Relaxed structures: β-Al0.25In0.25Ga1.5O3/β-Al0.5In0.5GaO3 on β-In0.5Ga1.5O3(−201)

Each layer is strained to the substrate's lattice, and an alloy is one ordered cell. In a superlattice, the layers' middles were held while the interfaces relaxed.

A superlattice of the two layers (Al9Ga30In9O72), relaxed in r2SCAN:
120
Lattice="15.2575 0 0 0 3.133 0 6.01 0 27.9587" pbc="T T T"
In 10.17 0 0.023
O 13.62 0 0.897
O 3.173 0 1.035
O 11.347 1.567 1.001
O 5.9 1.567 1.069
O 0.845 1.567 1.206
O 8.438 0 1.304
Ga 15.261 0 1.736
Ga 7.566 1.567 1.764
Ga 3.382 0 2.897
Ga 11.381 1.567 2.864
O 10.488 0 3.306
O 2.553 1.567 3.459
O 5.086 0 3.645
O 15.432 0 3.617
O 7.578 1.567 3.616
O 13.012 1.567 3.681
In 8.733 0 4.621
Ga 13.715 0 4.632
Al 1.119 1.567 4.635
Ga 5.794 1.567 4.616
O 1.795 0 5.566
O 14.729 1.567 5.603
O 6.778 0 5.667
O 9.574 1.567 5.713
O 4.306 1.567 5.849
O 12.174 0 5.878
Ga 11.275 1.567 6.336
Ga 3.463 0 6.38
Ga 6.924 0 7.536
Ga 14.886 1.567 7.466
O 14.045 0 7.984
O 6.086 1.567 8.076
O 11.153 1.567 8.202
O 3.703 0 8.25
O 8.625 0 8.278
O 16.538 1.567 8.285
Ga 17.237 0 9.247
Ga 9.343 1.567 9.225
In 12.27 0 9.257
Al 4.666 1.567 9.272
O 5.343 0 10.201
O 3.015 1.567 10.234
O 10.322 0 10.302
O 13.12 1.567 10.336
O 15.718 0 10.502
O 7.847 1.567 10.482
Ga 7.012 0 11.031
Ga 14.819 1.567 10.965
Ga 3.167 1.567 12.098
Ga 10.476 0 12.181
O 17.585 0 12.616
O 9.633 1.567 12.711
O 14.704 1.567 12.827
O 7.244 0 12.903
O 12.185 0 12.916
O 4.809 1.567 12.932
Ga 5.51 0 13.89
In 15.817 0 13.873
Al 8.224 1.567 13.93
Ga 12.906 1.567 13.872
O 8.918 0 14.836
O 13.894 0 14.941
O 6.534 1.567 14.873
O 16.63 1.567 14.991
O 11.418 1.567 15.111
O 3.968 0 15.169
Ga 18.32 1.567 15.641
Ga 10.599 0 15.668
Ga 6.603 1.567 16.734
Ga 14.117 0 16.816
O 5.774 0 17.28
O 8.278 1.567 17.446
O 13.29 1.567 17.351
O 10.951 0 17.523
O 18.14 1.567 17.511
O 15.773 0 17.659
In 4.013 0 18.538
In 9.05 0 18.596
Al 11.908 1.567 18.569
Al 16.438 1.567 18.562
O 12.568 0 19.494
O 17.376 0 19.629
O 10.234 1.567 19.593
O 4.791 1.567 19.672
O 15.043 1.567 19.787
O 7.326 0 19.917
Ga 14.226 0 20.344
Ga 6.446 1.567 20.388
Ga 17.661 0 21.495
Ga 10.184 1.567 21.45
O 9.304 0 21.921
O 16.844 1.567 22.052
O 14.511 0 22.21
O 6.396 1.567 22.246
O 11.839 1.567 22.167
O 19.319 0 22.345
In 7.564 0 23.222
In 12.617 0 23.3
Al 15.45 1.567 23.253
Al 19.979 1.567 23.269
O 16.109 0 24.179
O 5.664 0 24.313
O 13.781 1.567 24.282
O 8.332 1.567 24.367
O 18.591 1.567 24.473
O 10.87 0 24.61
Ga 17.766 0 25.013
Ga 9.99 1.567 25.077
Ga 13.736 1.567 26.14
Ga 5.943 0 26.168
O 12.852 0 26.606
O 20.389 1.567 26.733
O 15.397 1.567 26.847
O 18.059 0 26.876
O 9.933 1.567 26.937
O 7.592 0 27.026
In 11.104 0 27.92
Al 8.249 1.567 27.944
Al 18.985 1.567 27.913
